Relaxed point defects in BeCd3S4 (P-43m)

Each is one defect in a periodic cell, named by the atoms that it adds and removes. Nearby atoms may have rearranged, and its site needn't be the most stable one. Unless it was free, the lattice is the bulk crystal's, which may come from another functional.

S in place of one Be atom (Be5Cd18S25, charge +3, atomic moments summing to 0.7 μB), loosely relaxed in r2SCAN+rVV10:
48
Lattice="-5.5922 -5.5922 5.5922 -5.5922 5.5922 5.5922 -5.5922 0 -11.1845" pbc="T T T"
S -6.809 1.206 -6.872
S -9.886 4.265 -6.876
Cd -8.291 -2.713 -5.648
Be -5.585 0.001 -5.575
Cd -8.278 2.694 -5.48
S -9.949 1.229 -4.364
S -4.381 1.283 -4.386
S -12.394 4.369 -4.376
S -9.919 -4.36 -4.305
S -6.818 -1.211 -4.329
Cd -2.924 -0.097 -2.922
Cd -13.894 0.061 -2.878
Cd -5.588 -2.791 -2.804
Cd -8.366 0.016 -2.776
Cd -11.246 -2.694 -2.693
Cd -11.041 2.697 -2.692
S -9.927 -1.197 -1.228
S -4.355 -1.221 -1.229
S -12.449 1.223 -1.229
S -6.82 1.257 -1.238
S -9.947 4.368 -1.232
Cd -8.393 -2.771 -0.001
Be -11.161 0.014 0.017
Be -5.624 0.005 -0.018
Cd -8.384 2.777 0
S -12.421 -1.224 1.227
S -6.854 -1.206 1.231
S -4.333 1.218 1.215
S -9.957 1.261 1.234
S -6.831 4.369 1.232
Cd -5.553 -2.714 2.706
Cd -5.71 2.709 2.696
Cd -11.183 -2.792 2.803
Cd -8.411 0.018 2.773
Cd -13.845 -0.108 2.925
Cd -2.906 0.092 2.888
S -6.918 -4.319 4.305
S -9.974 -1.192 4.325
S -4.378 -1.28 4.378
S -6.825 1.23 4.358
S -12.402 1.29 4.384
Cd -8.495 2.695 5.457
S -5.588 -5.585 5.589
Cd -8.507 -2.692 5.643
Be -11.197 0.015 5.583
Be -5.594 0.005 5.591
S -6.809 -1.277 6.801
S -9.957 1.223 6.867

S in place of one Be atom (Be5Cd18S25, charge -1, atomic moments summing to 0.6 μB), loosely relaxed in r2SCAN+rVV10:
48
Lattice="-5.5922 -5.5922 5.5922 -5.5922 5.5922 5.5922 -5.5922 0 -11.1845" pbc="T T T"
S -6.831 1.181 -6.932
Cd -8.284 -2.608 -5.813
Be -5.571 0.022 -5.656
Cd -8.392 2.731 -5.683
S -10.413 -5.365 -4.63
S -6.79 -1.166 -4.39
S -9.961 1.213 -4.39
S -4.371 1.261 -4.45
S -9.333 -3.755 -3.789
Cd -2.839 0.032 -2.859
Cd -5.668 -2.796 -2.812
Cd -8.416 -0.008 -2.843
Cd -11.244 2.729 -2.822
Cd -11.332 -2.613 -2.693
S -4.396 -1.242 -1.307
S -6.854 1.243 -1.303
S -9.957 -1.144 -1.19
S -12.466 1.188 -1.223
S -9.98 4.276 -1.238
Cd -8.397 -2.781 -0.059
Be -5.609 0.005 -0.073
Cd -8.41 2.737 0.003
Be -11.214 0.025 0.051
S -12.429 -1.3 1.204
S -6.863 -1.191 1.157
S -4.389 1.228 1.151
S -6.884 4.315 1.213
S -9.984 1.242 1.277
Cd -5.711 -2.8 2.722
Cd -2.87 -0.034 2.712
Cd -5.611 2.747 2.734
Cd -11.153 -2.819 2.764
Cd -8.404 -0.038 2.791
Cd -13.837 -0.209 2.947
S -6.954 -4.292 4.204
S -4.3 4.205 4.225
S -10.005 -1.22 4.337
S -4.442 -1.231 4.292
S -6.865 1.219 4.32
S -12.384 1.236 4.415
Cd -8.42 -2.818 5.479
Cd -8.51 2.717 5.529
Be -11.207 -0.016 5.633
Be -5.626 -0.005 5.565
S -6.875 -1.243 6.765
S -9.993 1.193 6.848
S -7.029 4.14 6.895
Cd -8.421 -0.049 8.366

S in place of one Be atom (Be5Cd18S25, charge -3, atomic moments summing to 0.7 μB), loosely relaxed in r2SCAN+rVV10:
48
Lattice="-5.5922 -5.5922 5.5922 -5.5922 5.5922 5.5922 -5.5922 0 -11.1845" pbc="T T T"
S -7.492 -1.937 -9.173
S -6.648 1.058 -6.903
S -9.91 -1.119 -6.835
Cd -8.429 -2.796 -5.659
Be -5.516 -0.123 -5.639
Cd -8.099 2.697 -5.581
S -6.829 -1.299 -4.41
S -12.271 -1.148 -4.429
S -4.384 1.087 -4.378
S -9.857 1.311 -4.409
S -9.868 -4.322 -4.348
Cd -13.864 0.143 -2.885
Cd -11.148 -2.805 -2.846
Cd -8.385 -0.051 -2.849
Cd -11.033 2.663 -2.667
Cd -2.715 0.019 -2.55
S -14.514 -2.165 -2.195
S -4.52 -1.331 -1.386
S -6.84 1.284 -1.386
S -9.93 -1.255 -1.227
S -9.791 4.225 -1.191
S -12.378 1.14 -1.115
S -1.103 -0.561 -0.451
Be -5.597 0.021 -0.181
Be -11.148 -0.075 0.06
Cd -8.265 2.687 0.135
Cd -8.448 -2.825 0.15
S -6.825 -1.116 1.039
S -4.524 1.232 1.098
S -12.335 -1.291 1.342
S -9.883 1.127 1.299
S -6.866 4.352 1.347
Cd -5.489 -2.575 2.694
Cd -2.9 0.277 2.701
Cd -11.285 2.646 2.719
Cd -10.921 -2.81 2.849
Cd -14.001 0.023 2.779
Cd -8.314 -0.225 2.884
S -7.749 -3.206 3.502
Cd -5.749 3.387 3.467
S -6.832 1.225 4.318
S -12.529 1.254 4.413
S -10.094 -1.072 4.494
Be -5.56 0.051 5.526
Cd -8.467 2.814 5.473
Be -11.34 0.047 5.706
Cd -8.524 -2.663 5.836
S -10.054 1.226 6.889

Cd in place of one S atom (Be6Cd19S23, charge +2), relaxed in r2SCAN+rVV10:
48
Lattice="-5.5922 -5.5922 5.5922 -5.5922 5.5922 5.5922 -5.5922 0 -11.1845" pbc="T T T"
S -6.828 1.233 -6.886
S -9.953 -1.301 -6.796
Cd -8.203 -2.628 -5.626
Be -11.175 -0.015 -5.578
Be -5.56 0.061 -5.608
Cd -8.397 2.739 -5.556
Cd -10.126 -4.516 -4.526
S -12.398 -1.301 -4.365
S -4.364 1.316 -4.401
S -6.743 -1.153 -4.31
S -9.935 1.189 -4.342
S -12.417 4.346 -4.348
Cd -2.877 0.009 -2.88
Cd -5.542 -2.761 -2.769
Cd -8.341 0.038 -2.76
Cd -11.146 2.741 -2.805
Cd -11.226 -2.611 -2.604
S -9.961 4.386 -1.287
S -4.317 -1.204 -1.215
S -9.893 -1.143 -1.157
S -12.455 1.236 -1.222
S -6.804 1.28 -1.222
Cd -8.342 -2.743 0.036
Be -5.588 0.016 0.003
Cd -8.396 2.809 -0.002
Be -11.175 0.059 0.052
S -12.473 -1.207 1.222
S -4.342 1.23 1.24
S -6.84 4.37 1.247
S -6.801 -1.201 1.272
S -9.943 1.277 1.265
Cd -5.631 2.748 2.743
Cd -11.184 -2.765 2.794
Cd -5.574 -2.806 2.755
Cd -8.378 0.024 2.808
Cd -2.855 -0.007 2.802
Cd -13.797 -0.051 2.98
S -6.844 -4.366 4.339
S -9.943 -1.217 4.347
S -6.804 1.238 4.386
S -12.351 1.307 4.423
S -4.359 4.337 4.358
Be -6.074 5.115 5.115
Cd -8.439 -2.798 5.589
Be -11.161 -0.005 5.617
Cd -8.437 2.741 5.573
S -9.929 1.207 6.861
Cd -8.364 -0.011 8.36

Cd in place of one S atom (Be6Cd19S23, charge +4), relaxed in r2SCAN+rVV10:
48
Lattice="-5.5922 -5.5922 5.5922 -5.5922 5.5922 5.5922 -5.5922 0 -11.1845" pbc="T T T"
Cd -5.435 0.201 -8.67
S -6.87 1.258 -6.895
Cd -8.081 -2.508 -5.823
Be -5.519 0.08 -5.532
Cd -8.537 2.88 -5.51
S -9.886 1.144 -4.401
S -4.293 1.301 -4.433
S -6.708 -1.143 -4.34
Cd -2.831 0.015 -2.865
Cd -5.504 -2.711 -2.78
Cd -8.307 0.033 -2.796
Cd -11.174 2.525 -2.823
Cd -11.489 -2.271 -2.413
S -6.746 1.244 -1.295
S -9.915 4.35 -1.342
S -4.284 -1.183 -1.218
S -12.491 1.172 -1.197
S -9.83 -1.088 -1.138
Cd -8.315 -2.725 0.033
Be -5.579 0.005 -0.014
Be -11.12 0.083 0.065
Cd -8.25 2.656 0.07
S -12.399 -1.273 1.161
S -4.39 1.284 1.196
S -6.861 4.385 1.195
S -6.79 -1.18 1.253
S -9.938 1.308 1.271
Cd -5.652 -2.822 2.74
Cd -5.653 2.796 2.73
Cd -11.086 -2.81 2.765
Cd -8.367 0.004 2.79
Cd -3.105 -0.034 2.786
Cd -13.415 -0.321 3.155
S -6.88 -4.335 4.346
S -9.956 -1.193 4.319
S -4.425 -1.368 4.415
S -6.783 1.235 4.353
S -12.295 1.373 4.435
Be -6.038 5.211 5.117
Cd -8.552 2.603 5.414
Cd -8.469 -2.783 5.548
Be -11.149 0.004 5.611
Be -5.606 -0.016 5.588
S -6.855 -1.274 6.787
S -6.89 4.289 6.793
S -9.973 1.217 6.867
Cd -8.42 0.008 8.325
S -9.985 -1.22 9.903

Cd in place of one S atom (Be6Cd19S23, charge -2), relaxed in r2SCAN+rVV10:
48
Lattice="-5.5922 -5.5922 5.5922 -5.5922 5.5922 5.5922 -5.5922 0 -11.1845" pbc="T T T"
Cd -8.404 -0.083 -8.342
S -9.84 -1.366 -6.689
S -7.035 1.262 -6.724
Be -5.603 0.092 -5.686
Be -11.15 -0.106 -5.545
Cd -8.434 2.944 -5.482
Cd -8.043 -3.045 -5.287
Cd -10.403 -4.238 -4.763
S -4.437 1.395 -4.45
S -9.95 1.246 -4.354
S -6.671 -1.109 -4.345
S -12.262 -1.387 -4.24
Cd -3.036 -0.083 -3.031
Cd -8.464 -4.652 -2.896
Cd -11.101 2.942 -2.862
Cd -5.67 -2.828 -2.767
Cd -8.382 -0.015 -2.839
Cd -13.855 -0.097 -2.733
Cd -10.826 -3.035 -2.399
S -12.222 1.244 -1.372
S -9.872 4.578 -1.399
S -6.822 1.262 -1.252
S -4.368 -1.281 -1.237
S -9.844 -1.097 -1.073
Cd -8.492 2.865 -0.167
Cd -8.279 -2.751 0.04
Be -5.568 0.005 -0.019
Be -11.169 0.066 0.054
S -4.286 1.177 1.2
S -6.872 4.232 1.243
S -6.728 -1.217 1.317
S -12.541 -1.018 1.33
S -9.912 1.313 1.276
Cd -5.621 2.616 2.746
Cd -11.29 -2.675 2.758
Cd -8.414 -0.032 2.795
Cd -5.501 -2.835 2.891
S -7.087 -4.424 4.072
S -4.452 4.258 4.233
S -9.908 -1.301 4.405
S -6.833 1.128 4.393
S -12.292 1.211 4.542
Be -5.957 5.394 5.202
Cd -8.269 -2.824 5.644
Cd -8.486 2.638 5.596
Be -11.15 -0.108 5.694
S -6.959 4.28 6.718
S -9.922 1.105 6.952

Cd in place of one S atom (Be6Cd19S23, charge -4), relaxed in r2SCAN+rVV10:
48
Lattice="-5.5922 -5.5922 5.5922 -5.5922 5.5922 5.5922 -5.5922 0 -11.1845" pbc="T T T"
Cd -8.183 0.12 -8.443
S -6.698 1.395 -6.922
Be -5.551 0.158 -5.596
Cd -8.279 2.808 -5.567
Cd -8.888 -1.99 -5.161
Cd -9.431 -4.591 -4.908
S -9.946 1.29 -4.388
S -12.369 -1.176 -4.33
S -6.657 -0.888 -4.244
Cd -10.587 -2.918 -2.994
Cd -5.584 2.747 -2.815
Cd -11.189 2.802 -2.784
Cd -2.989 -0.104 -2.737
Cd -8.414 0.051 -2.723
Cd -13.867 -0.032 -2.625
S -4.629 -1.342 -1.337
S -12.22 1.166 -1.215
S -9.796 -1.244 -1.101
S -6.83 1.305 -1.144
S -10.01 4.297 -1.113
Cd -8.104 -2.79 -0.047
Be -11.053 -0.093 0.043
Be -5.555 -0.033 -0.026
Cd -8.458 2.772 0.114
S -4.247 1.194 1.124
S -9.783 -4.25 1.188
S -12.381 -1.251 1.319
S -9.999 1.239 1.349
S -6.77 -1.173 1.368
S -6.867 4.297 1.353
Cd -12.456 2.034 1.706
Cd -5.635 2.542 2.69
Cd -5.526 -2.819 2.938
Cd -8.499 -0.034 2.864
Cd -14.259 0.438 3.207
S -4.501 -0.837 4.122
S -4.371 4.083 4.179
S -6.877 -4.474 4.291
S -7.038 1.342 4.4
S -9.932 -1.343 4.464
S -12.118 1.201 4.505
Be -5.599 5.346 5.384
Cd -8.215 -2.785 5.624
Be -5.727 0.145 5.571
Cd -8.68 2.869 5.596
Be -11.15 -0.064 5.756
S -6.864 4.259 6.744
S -9.897 1.167 7.02

Cd in place of one S atom (Be6Cd19S23, charge +1, atomic moments summing to 0.5 μB), relaxed in r2SCAN+rVV10:
48
Lattice="-5.5922 -5.5922 5.5922 -5.5922 5.5922 5.5922 -5.5922 0 -11.1845" pbc="T T T"
S -6.832 1.257 -6.918
S -9.908 -1.35 -6.742
Be -5.555 0.077 -5.666
Be -11.16 -0.048 -5.568
Cd -8.397 2.776 -5.577
Cd -8.227 -2.711 -5.42
Cd -10.196 -4.523 -4.562
S -4.397 1.347 -4.431
S -12.364 -1.332 -4.33
S -6.703 -1.116 -4.322
S -9.935 1.206 -4.345
Cd -2.922 0 -2.931
Cd -5.556 -2.761 -2.769
Cd -13.939 -0.05 -2.778
Cd -8.336 0.048 -2.779
Cd -11.168 2.778 -2.807
Cd -11.087 -2.646 -2.609
S -9.922 4.451 -1.355
S -4.321 -1.222 -1.225
S -12.455 1.265 -1.201
S -6.798 1.277 -1.221
S -9.869 -1.109 -1.129
Cd -8.42 2.834 -0.062
Cd -8.322 -2.737 0.049
Be -5.572 0.004 -0.003
Be -11.196 0.067 0.059
S -4.324 1.203 1.239
S -6.858 4.33 1.236
S -12.502 -1.162 1.251
S -6.775 -1.204 1.289
S -9.939 1.293 1.256
Cd -5.638 2.707 2.737
Cd -5.564 -2.823 2.793
Cd -11.213 -2.736 2.791
Cd -2.843 -0.066 2.809
Cd -8.39 0.013 2.797
Cd -13.86 0.244 2.876
S -6.94 -4.39 4.239
S -4.398 4.28 4.305
S -9.931 -1.235 4.362
S -6.805 1.185 4.385
S -12.308 1.308 4.472
Be -5.981 5.257 5.232
Cd -8.403 -2.821 5.591
Be -11.158 -0.041 5.645
Cd -8.461 2.688 5.564
S -6.907 4.266 6.803
S -9.926 1.163 6.895

Cd in place of one S atom (Be6Cd19S23, charge +3, atomic moments summing to 0.5 μB), relaxed in r2SCAN+rVV10:
48
Lattice="-5.5922 -5.5922 5.5922 -5.5922 5.5922 5.5922 -5.5922 0 -11.1845" pbc="T T T"
Cd -5.159 0.437 -8.899
S -6.856 1.218 -6.908
Cd -8.155 -2.567 -5.751
Be -5.562 0.049 -5.565
Cd -8.459 2.8 -5.556
S -9.913 1.165 -4.376
S -4.339 1.286 -4.427
S -6.742 -1.166 -4.318
Cd -2.848 0.007 -2.873
Cd -5.512 -2.741 -2.771
Cd -8.333 0.036 -2.775
Cd -11.186 2.6 -2.81
Cd -11.336 -2.414 -2.55
S -6.779 1.257 -1.26
S -9.966 4.351 -1.327
S -4.303 -1.192 -1.215
S -12.495 1.186 -1.195
S -9.863 -1.114 -1.137
Cd -8.337 -2.746 0.035
Be -5.59 0.005 -0.003
Cd -8.327 2.738 0.016
Be -11.152 0.067 0.065
S -12.422 -1.265 1.186
S -4.376 1.254 1.22
S -6.854 4.375 1.208
S -6.803 -1.2 1.26
S -9.938 1.294 1.26
Cd -5.631 -2.831 2.748
Cd -5.651 2.778 2.733
Cd -11.127 -2.802 2.781
Cd -8.373 0.011 2.796
Cd -3.01 -0.031 2.806
Cd -13.573 -0.182 3.049
S -6.879 -4.358 4.334
S -9.946 -1.212 4.328
S -4.386 4.332 4.333
S -4.422 -1.348 4.409
S -6.801 1.24 4.365
S -12.311 1.34 4.437
Be -6.001 5.222 5.167
Cd -8.49 2.678 5.488
Cd -8.454 -2.803 5.565
Be -11.147 -0.01 5.613
Be -5.609 -0.011 5.598
S -6.862 -1.265 6.798
S -6.852 4.331 6.85
S -9.95 1.213 6.861
Cd -8.421 -0.013 8.361

Cd in place of one S atom (Be6Cd19S23, charge -1, atomic moments summing to 0.5 μB), relaxed in r2SCAN+rVV10:
48
Lattice="-5.5922 -5.5922 5.5922 -5.5922 5.5922 5.5922 -5.5922 0 -11.1845" pbc="T T T"
Cd -8.411 -0.101 -8.35
S -6.949 1.278 -6.822
S -9.829 -1.4 -6.677
Be -5.594 0.095 -5.702
Be -11.132 -0.121 -5.533
Cd -8.417 2.893 -5.527
Cd -8.106 -2.935 -5.248
Cd -10.43 -4.285 -4.777
S -4.453 1.406 -4.462
S -6.663 -1.104 -4.327
S -9.934 1.23 -4.346
S -12.254 -1.413 -4.235
Cd -3.043 -0.061 -3.035
Cd -8.354 0.014 -2.81
Cd -11.134 2.886 -2.844
Cd -5.629 -2.81 -2.735
Cd -13.869 -0.108 -2.749
Cd -10.803 -2.906 -2.458
S -9.886 4.566 -1.418
S -12.327 1.267 -1.291
S -4.342 -1.268 -1.225
S -6.806 1.273 -1.238
S -9.838 -1.077 -1.059
Cd -8.472 2.876 -0.154
Be -5.557 0.002 -0.009
Cd -8.271 -2.745 0.063
Be -11.193 0.08 0.069
S -4.285 1.178 1.217
S -6.875 4.257 1.245
S -6.724 -1.212 1.322
S -12.563 -1.031 1.319
S -9.921 1.328 1.269
Cd -14.058 0.777 2.704
Cd -5.635 2.624 2.741
Cd -11.28 -2.667 2.773
Cd -8.403 -0.012 2.791
Cd -5.512 -2.845 2.871
S -7.085 -4.425 4.077
S -4.444 4.248 4.237
S -9.906 -1.277 4.395
S -6.807 1.112 4.406
S -12.311 1.221 4.521
Be -5.98 5.351 5.184
Cd -8.298 -2.825 5.628
Cd -8.469 2.631 5.587
Be -11.156 -0.093 5.683
S -6.948 4.263 6.732
S -9.916 1.108 6.939

Cd in place of one S atom (Be6Cd19S23, charge -3, atomic moments summing to 0.5 μB), loosely relaxed in r2SCAN+rVV10:
48
Lattice="-5.5922 -5.5922 5.5922 -5.5922 5.5922 5.5922 -5.5922 0 -11.1845" pbc="T T T"
Cd -8.192 0.098 -8.438
S -6.612 1.418 -7.028
Be -5.472 0.184 -5.683
Cd -8.267 2.724 -5.618
Cd -8.907 -1.971 -5.165
Cd -9.531 -4.541 -4.687
S -6.679 -0.863 -4.381
S -9.956 1.281 -4.374
S -4.163 1.3 -4.41
Cd -10.771 -2.664 -3.099
Cd -5.492 2.659 -2.754
Cd -2.955 -0.131 -2.71
Cd -8.373 0.056 -2.739
Cd -11.222 2.758 -2.733
Cd -13.912 0.047 -2.579
S -4.656 -1.343 -1.353
S -9.929 4.33 -1.211
S -9.823 -1.226 -1.144
S -12.332 1.224 -1.082
S -6.849 1.296 -1.127
Cd -8.146 -2.803 -0.083
Be -5.577 -0.047 -0.016
Be -11.066 -0.07 0.053
Cd -8.482 2.783 0.133
S -4.259 1.181 1.143
S -12.294 -1.401 1.287
S -6.819 -1.183 1.346
S -10.042 1.255 1.354
S -6.856 4.283 1.36
Cd -12.451 2.168 1.863
Cd -5.58 2.594 2.718
Cd -5.583 -2.811 2.91
Cd -8.507 -0.01 2.855
Cd -13.83 0.004 2.986
S -4.516 -0.857 4.129
S -6.859 -4.478 4.328
S -4.347 4.131 4.255
S -7.027 1.372 4.369
S -9.924 -1.334 4.46
S -12.132 1.174 4.533
Be -5.746 0.179 5.549
Be -5.614 5.343 5.47
Cd -8.243 -2.807 5.624
Cd -8.691 2.869 5.572
Be -11.141 -0.068 5.787
S -6.878 -1.081 6.828
S -6.88 4.216 6.773
S -9.912 1.188 7.02

Be in place of one S atom (Be7Cd18S23, charge +2), relaxed in r2SCAN+rVV10:
48
Lattice="-5.5922 -5.5922 5.5922 -5.5922 5.5922 5.5922 -5.5922 0 -11.1845" pbc="T T T"
S -6.677 -1.084 -9.772
Be -5.778 -0.162 -8.166
S -6.704 1.27 -7.049
S -9.912 -1.393 -6.701
Be -11.167 -0.073 -5.58
Be -5.562 0.077 -5.586
Cd -8.429 2.908 -5.523
Cd -8.519 -2.963 -5.203
S -6.769 -1.217 -4.434
S -9.845 1.188 -4.413
S -4.385 1.36 -4.411
S -12.281 -1.342 -4.289
Cd -10.598 -2.904 -3.093
Cd -2.876 0.066 -2.889
Cd -5.546 -2.726 -2.796
Cd -13.871 -0.044 -2.829
Cd -8.297 -0.043 -2.785
Cd -11.113 2.537 -2.758
S -9.921 4.527 -1.466
S -9.959 -1.204 -1.267
S -6.753 1.25 -1.288
S -4.266 -1.203 -1.202
S -12.534 1.29 -1.156
Cd -8.334 -2.719 -0.037
Be -11.217 0.021 -0.039
Be -5.567 0.017 0.005
Cd -8.318 2.725 -0.021
S -9.953 1.29 1.186
S -4.352 1.291 1.224
S -6.901 4.398 1.174
S -6.778 -1.206 1.26
S -12.516 -1.107 1.256
Cd -14.072 0.57 2.496
Cd -5.667 2.828 2.721
Cd -5.56 -2.806 2.78
Cd -11.209 -2.674 2.771
Cd -8.376 0.046 2.76
Cd -3.066 0.016 2.889
S -6.874 -4.343 4.33
S -9.907 -1.197 4.341
S -12.401 1.283 4.315
S -6.776 1.249 4.383
Be -5.892 5.339 5.245
Be -11.192 0.016 5.539
Cd -8.499 2.644 5.511
Cd -8.367 -2.73 5.62
S -9.94 1.163 6.881
S -9.97 -1.219 9.897

Be in place of one S atom (Be7Cd18S23, charge +4), relaxed in r2SCAN+rVV10:
48
Lattice="-5.5922 -5.5922 5.5922 -5.5922 5.5922 5.5922 -5.5922 0 -11.1845" pbc="T T T"
Cd -8.46 0.014 -8.131
S -6.757 1.243 -6.823
S -9.937 -1.395 -6.681
Cd -7.969 -2.493 -5.691
Be -5.451 0.087 -5.571
Be -11.092 0.007 -5.529
Cd -8.304 2.784 -5.487
S -4.255 1.347 -4.407
S -12.315 -1.229 -4.291
S -9.893 1.258 -4.328
S -6.626 -1.078 -4.223
Cd -2.735 -0.038 -3.069
Cd -8.309 0.099 -2.754
Cd -11.101 2.761 -2.77
Cd -13.902 0.037 -2.746
Cd -11.323 -2.489 -2.44
S -9.914 4.431 -1.32
S -15.438 -1.256 -1.201
S -4.113 -1.152 -1.152
S -12.381 1.26 -1.177
S -6.709 1.286 -1.228
S -9.813 -1.091 -1.139
Cd -8.352 2.803 -0.071
Cd -8.28 -2.687 0.026
Be -5.56 0.024 -0.009
Be -2.773 0.015 0.015
Be -11.077 0.097 0.089
S -12.367 -1.175 1.242
S -1.351 -1.184 1.187
S -4.139 1.192 1.188
S -6.699 4.284 1.168
S -6.702 -1.187 1.265
S -9.849 1.325 1.269
Cd -11.093 -2.773 2.784
Cd -5.53 -2.775 2.774
Cd -8.301 0.035 2.754
Cd -11.075 2.825 2.808
Cd -5.525 2.813 2.804
Cd -13.579 -0.169 3.114
S -9.889 -1.151 4.298
S -6.664 1.181 4.316
S -6.922 -4.444 4.419
S -12.244 1.382 4.464
Be -5.826 5.227 5.258
Cd -8.367 -2.55 5.619
Be -11.074 0.019 5.615
Cd -8.331 2.523 5.568
S -9.908 1.197 6.932

Be in place of one S atom (Be7Cd18S23, charge -2), loosely relaxed in r2SCAN+rVV10:
48
Lattice="-5.5922 -5.5922 5.5922 -5.5922 5.5922 5.5922 -5.5922 0 -11.1845" pbc="T T T"
Cd -8.391 -0.06 -8.326
S -9.857 -1.343 -6.707
S -7.011 1.244 -6.67
Be -5.635 0.018 -5.622
Be -11.151 -0.081 -5.547
Cd -8.438 2.951 -5.491
Cd -8.282 -3.202 -5.415
Be -10.207 -4.265 -4.582
S -6.781 -1.275 -4.4
S -4.435 1.312 -4.389
S -12.3 -1.347 -4.257
S -9.939 1.248 -4.344
Cd -2.919 -0.034 -2.93
Cd -11.101 2.946 -2.854
Cd -8.407 -0.105 -2.847
Cd -10.991 -3.173 -2.655
Cd -13.876 -0.062 -2.747
S -12.216 1.242 -1.367
S -9.869 4.558 -1.358
S -6.853 1.225 -1.281
S -9.947 -1.252 -1.183
S -4.349 -1.265 -1.233
Cd -8.455 2.858 -0.143
Cd -8.352 -2.78 0.023
Be -11.156 0.009 0.004
Be -5.583 0.007 -0.021
S -1.298 -1.223 1.168
S -4.317 1.197 1.225
S -9.897 1.271 1.236
S -6.849 4.276 1.233
S -6.776 -1.231 1.273
S -12.517 -1.04 1.33
Cd -14.12 0.815 2.656
Cd -11.282 -2.704 2.764
Cd -8.389 -0.012 2.802
Cd -5.575 2.713 2.793
Cd -11.201 2.78 2.802
Cd -5.513 -2.793 2.859
S -6.991 -4.355 4.171
S -4.423 4.354 4.297
S -9.922 -1.275 4.384
S -6.817 1.17 4.386
S -12.34 1.237 4.46
Be -5.759 -5.53 5.408
Be -11.161 -0.054 5.648
Cd -8.406 2.724 5.633
Cd -8.305 -2.8 5.651
S -9.919 1.163 6.905

Be in place of one S atom (Be7Cd18S23, charge -4), loosely relaxed in r2SCAN+rVV10:
48
Lattice="-5.5922 -5.5922 5.5922 -5.5922 5.5922 5.5922 -5.5922 0 -11.1845" pbc="T T T"
Cd -8.235 0.119 -8.393
S -6.781 1.324 -6.769
Be -5.596 0.027 -5.601
Cd -8.292 2.892 -5.531
Cd -8.633 -2.898 -5.368
Be -10.188 -4.365 -4.622
S -6.822 -1.186 -4.392
S -4.33 1.273 -4.375
S -9.942 1.357 -4.361
S -12.47 -0.953 -4.3
Cd -10.874 -2.878 -3.048
Cd -5.812 -2.893 -2.854
Cd -8.471 -0.064 -2.874
Cd -2.865 -0.047 -2.851
Cd -11.149 2.88 -2.743
Cd -13.965 0.165 -2.562
S -4.457 -1.321 -1.313
S -6.857 1.199 -1.265
S -9.914 -1.217 -1.183
S -9.899 4.41 -1.196
S -12.254 1.296 -1.144
Cd -8.327 -2.858 -0.12
Be -5.602 -0.051 -0.038
Be -11.113 -0.008 0.049
Cd -8.426 2.773 -0.043
S -4.278 1.18 1.104
S -6.833 4.261 1.245
S -6.784 -1.312 1.262
S -12.328 -1.199 1.337
S -9.887 1.235 1.329
Cd -14.273 0.37 2.469
Cd -5.506 2.665 2.694
Cd -11.143 -2.797 2.839
Cd -8.378 -0.109 2.814
Cd -5.486 -2.782 3.031
S -6.905 -4.469 4.28
S -4.381 -0.939 4.294
S -6.937 1.336 4.286
S -4.358 4.215 4.269
S -12.39 1.069 4.384
S -9.855 -1.329 4.467
Be -5.656 0.162 5.566
Cd -8.562 2.728 5.629
Be -5.623 5.407 5.557
Cd -8.107 -2.8 5.743
Be -11.171 -0.058 5.652
S -6.944 4.227 6.803
S -10.03 1.199 6.951

Be in place of one S atom (Be7Cd18S23, charge +1, atomic moments summing to 0.5 μB), relaxed in r2SCAN+rVV10:
48
Lattice="-5.5922 -5.5922 5.5922 -5.5922 5.5922 5.5922 -5.5922 0 -11.1845" pbc="T T T"
S -6.701 -1.078 -9.768
Be -5.645 0.07 -8.278
S -6.806 1.228 -6.92
S -9.918 -1.407 -6.692
Be -11.164 -0.076 -5.568
Be -5.57 0.075 -5.569
Cd -8.382 2.861 -5.558
Cd -8.391 -2.925 -5.22
S -6.701 -1.183 -4.357
S -9.862 1.198 -4.403
S -4.371 1.37 -4.398
S -12.293 -1.352 -4.292
Cd -10.658 -3.033 -3.19
Cd -2.891 0.049 -2.877
Cd -8.335 -0.064 -2.779
Cd -13.879 -0.045 -2.82
Cd -11.08 2.616 -2.759
S -9.936 4.552 -1.447
S -9.999 -1.283 -1.321
S -6.791 1.258 -1.269
S -4.278 -1.223 -1.187
S -12.474 1.277 -1.213
Cd -8.34 -2.727 -0.068
Be -11.206 -0.018 -0.072
Cd -8.38 2.798 -0.068
Be -5.578 0.021 0.009
S -12.517 -1.111 1.243
S -9.943 1.269 1.162
S -4.35 1.275 1.243
S -6.894 4.385 1.194
S -6.79 -1.215 1.26
Cd -14.092 0.646 2.369
Cd -5.663 2.818 2.746
Cd -5.555 -2.812 2.783
Cd -11.24 -2.685 2.765
Cd -8.386 0.05 2.765
Cd -11.142 2.801 2.821
Cd -3.044 0.009 2.929
S -6.878 -4.351 4.328
S -9.92 -1.209 4.34
S -12.431 1.233 4.316
S -6.796 1.245 4.397
Be -5.891 5.349 5.282
Be -11.2 0.014 5.544
Cd -8.375 -2.741 5.622
Cd -8.421 2.724 5.611
S -9.93 1.174 6.868
S -9.97 -1.22 9.923
